Relaxed structures: Pa-3 RuTe2(110) on F-43m BN(110)

1 cell of RuTe2(110) on 6 of BN(110), with [001] along [1-1-1]; the film is strained by −2.5% and −2.5% in the plane and +1.8% along its normal. The learned potential PET-MAD placed the film on the substrate, for up to three pairs of terminations. DFT then relaxed up to 6 Å on each side of the interface, with the rest of the substrate held and the rest of the film rigid, and the same atoms of each slab alone.

The strained slab of Pa-3 RuTe2(110) alone (20 Ru and 40 Te atoms), relaxed in r2SCAN+rVV10:
60
Lattice="5.1061 3.6106 0 -5.1061 7.2211 0 0 0 38.4" pbc="T T F"
Te -2.126 8.349 7.673
Te 0.106 0.428 8.76
Te 2.584 5.072 8.792
Ru 1.494 2.752 8.957
Ru -1.155 6.444 8.999
Te 0.845 7.824 9.816
Te -0.531 4.088 9.945
Te 2.699 2.386 11.141
Ru 2.675 6.374 11.112
Ru 0.164 10.02 11.112
Te -2.363 6.82 11.177
Te -0.49 1.432 12.256
Te 0.769 5.055 12.282
Ru 1.413 2.794 13.427
Te -2.39 4.099 13.426
Ru -1.133 6.398 13.442
Te 0.124 8.686 13.41
Te 3.325 4.138 14.593
Te -3.056 7.749 14.57
Te 0.159 3.21 15.74
Te 0.119 5.984 15.73
Ru 2.694 6.401 15.732
Ru 0.143 10.011 15.733
Te -3.04 5.055 16.877
Te -1.765 8.666 16.904
Te 0.161 0.505 18.048
Ru 1.417 2.793 18.043
Te 2.673 5.079 18.036
Ru -1.134 6.4 18.045
Te -0.503 4.138 19.188
Te 0.772 7.748 19.21
Te 2.672 2.373 20.347
Ru 0.141 10.012 20.349
Ru 2.696 6.4 20.351
Te -2.394 6.821 20.357
Te -0.487 1.444 21.494
Te 0.788 5.056 21.521
Ru 1.419 2.79 22.662
Te -2.392 4.116 22.665
Ru -1.136 6.403 22.66
Te 0.12 8.689 22.653
Te 3.325 4.138 23.828
Te -3.056 7.749 23.805
Te 0.159 3.21 24.975
Te 0.119 5.984 24.965
Ru 2.694 6.401 24.967
Ru 0.143 10.011 24.968
Te -3.051 5.038 26.139
Te -1.756 8.664 26.152
Te 2.67 5.079 27.214
Te 0.19 0.511 27.251
Ru 1.426 2.8 27.269
Ru -1.154 6.386 27.262
Te -0.428 4.191 28.534
Te 0.734 7.707 28.52
Ru 2.77 6.351 29.382
Ru 0.09 10.075 29.438
Te 2.565 2.33 29.642
Te -2.442 6.764 29.622
Te -0.845 1.243 30.772
